Relaxed structures: R-3m CuCrO2(11-20) on Immm Li2PdO2(011)

1 cell of CuCrO2(11-20) on 2 of Li2PdO2(011), with [1-100] along [1-11]; the film is strained by +2.2% and −0.3% in the plane and −0.2% along its normal. The learned potential PET-MAD placed the film on the substrate, for up to three pairs of terminations. DFT then relaxed up to 6 Å on each side of the interface, with the rest of the substrate held and the rest of the film rigid, and the same atoms of each slab alone.

The interface (13 Cr, 13 Cu, 28 Li, 54 O and 14 Pd atoms), relaxed in r2SCAN+rVV10:
122
Lattice="-1.4942 4.9451 0 -5.9769 0 0 0 0 56" pbc="T T F"
Li -4.474 1.165 7.058
Li -1.486 1.165 7.058
O -5.972 2.253 7.485
O -2.984 2.253 7.485
Pd -4.478 3.559 7.974
Pd -1.49 3.559 7.974
O -5.974 4.852 8.474
O -2.985 4.852 8.474
Li -5.973 1.137 9.044
Li -2.985 1.137 9.044
Li -5.973 4.504 10.373
Li -2.984 4.504 10.373
O -5.976 0.811 10.905
O -2.987 0.811 10.905
Pd -4.482 2.097 11.414
Pd -1.494 2.097 11.414
O -5.977 3.381 11.923
O -2.988 3.381 11.923
Li -4.483 4.64 12.436
Li -1.494 4.64 12.436
Li -5.977 3.09 13.82
Li -2.988 3.09 13.82
O -4.483 4.349 14.333
O -1.494 4.349 14.333
Pd -4.483 0.688 14.856
Pd -1.494 0.688 14.856
O -5.977 1.972 15.379
O -2.988 1.972 15.379
Li -4.483 3.231 15.892
Li -1.494 3.231 15.892
Li -5.977 1.681 17.276
Li -2.988 1.681 17.276
O -4.483 2.941 17.789
O -1.494 2.941 17.789
Pd -5.977 4.225 18.312
Pd -2.988 4.225 18.312
O -5.977 0.564 18.835
O -2.988 0.564 18.835
Li -4.483 1.823 19.348
Li -1.494 1.823 19.348
Li -5.977 0.273 20.732
Li -2.988 0.273 20.732
O -4.483 1.532 21.245
O -1.494 1.532 21.245
Pd -5.977 2.817 21.768
Pd -2.988 2.817 21.768
O -4.483 4.101 22.292
O -1.494 4.101 22.292
Li -4.483 0.415 22.805
Li -1.494 0.415 22.805
Li -4.483 3.81 24.188
Li -1.494 3.81 24.188
O -4.483 0.124 24.701
O -1.494 0.124 24.701
Pd -5.979 1.405 25.227
Pd -2.989 1.407 25.22
O -4.482 2.693 25.734
O -1.5 2.685 25.754
Li -5.982 3.938 26.221
Li -2.992 3.961 26.266
Li -4.448 2.433 27.618
Li -1.543 2.396 27.667
O -6.019 3.726 28.076
O -2.994 3.67 28.169
Pd -3.019 0.017 28.695
Pd -0.016 0.034 28.683
O -4.506 1.325 29.149
O -1.532 1.245 29.393
Li -5.938 2.614 29.588
Li -2.991 2.601 29.796
Cr -0.924 0.752 31.252
O -2.924 3.805 31.283
O -6.333 2.65 31.373
Cu -4.655 3.32 31.64
O -5.695 0.226 32.714
Cu -3.926 0.752 32.737
O -2.156 1.282 32.655
Cr -1.67 3.235 32.671
Cr -0.955 0.758 34.181
O -6.459 2.695 34.21
Cu -4.689 3.232 34.233
O -2.921 3.764 34.184
Cu -3.954 0.761 35.649
O -2.19 1.29 35.644
O -5.717 0.23 35.653
Cr -1.714 3.232 35.652
Cr -0.967 0.76 37.124
O -6.466 2.657 37.124
Cu -4.705 3.236 37.125
O -2.943 3.811 37.124
O -5.719 0.185 38.605
Cu -3.958 0.763 38.606
O -2.196 1.339 38.605
Cr -1.714 3.233 38.605
Cr -0.967 0.76 40.086
O -6.466 2.657 40.086
Cu -4.705 3.236 40.087
O -2.943 3.811 40.086
O -5.719 0.185 41.567
Cu -3.958 0.763 41.567
O -2.196 1.339 41.567
Cr -1.714 3.233 41.567
Cr -0.967 0.76 43.048
O -6.466 2.657 43.048
Cu -4.705 3.236 43.048
O -2.943 3.811 43.048
O -5.722 0.218 44.504
Cu -3.955 0.757 44.508
O -2.19 1.302 44.506
Cr -1.714 3.233 44.543
Cr -0.967 0.759 45.95
O -6.478 2.682 46.005
Cu -4.701 3.229 45.995
O -2.927 3.78 46.007
Cu -3.953 0.755 47.349
O -5.688 0.175 47.426
O -2.22 1.34 47.427
Cr -1.712 3.231 47.593
Cr -0.963 0.758 48.756
Cu -4.7 3.232 48.827
O -6.427 2.515 48.957
O -2.974 3.946 48.955

The strained slab of R-3m CuCrO2(11-20) alone (13 Cr, 13 Cu and 26 O atoms), relaxed in r2SCAN+rVV10:
52
Lattice="-1.4942 4.9451 0 -5.9769 0 0 0 0 32" pbc="T T F"
O -6.408 2.607 7.19
O -2.997 3.88 7.189
Cr -0.967 0.771 7.303
Cu -4.703 3.244 7.33
Cr -1.715 3.243 8.53
O -5.715 0.233 8.631
O -2.197 1.308 8.63
Cu -3.956 0.769 8.669
Cr -0.968 0.771 10.126
O -6.478 2.711 10.088
Cu -4.704 3.244 10.074
O -2.93 3.776 10.086
O -5.719 0.24 11.569
Cu -3.957 0.771 11.568
O -2.195 1.303 11.568
Cr -1.716 3.244 11.554
Cr -0.968 0.772 13.038
O -6.467 2.669 13.038
Cu -4.706 3.247 13.039
O -2.944 3.823 13.038
O -5.72 0.196 14.519
Cu -3.959 0.775 14.52
O -2.197 1.35 14.519
Cr -1.715 3.244 14.519
Cr -0.968 0.772 16
O -6.467 2.669 16
Cu -4.706 3.247 16.001
O -2.944 3.823 16
O -5.72 0.196 17.481
Cu -3.959 0.775 17.482
O -2.197 1.35 17.481
Cr -1.715 3.244 17.481
Cr -0.968 0.772 18.962
O -6.467 2.669 18.962
Cu -4.706 3.247 18.962
O -2.944 3.823 18.962
O -5.723 0.23 20.418
Cu -3.956 0.769 20.422
O -2.191 1.314 20.42
Cr -1.715 3.244 20.457
Cr -0.968 0.77 21.864
O -6.479 2.693 21.919
Cu -4.702 3.24 21.909
O -2.928 3.792 21.921
O -5.689 0.187 23.34
Cu -3.954 0.767 23.263
O -2.221 1.351 23.341
Cr -1.713 3.242 23.507
Cr -0.964 0.77 24.67
Cu -4.701 3.244 24.741
O -6.428 2.527 24.871
O -2.975 3.958 24.869
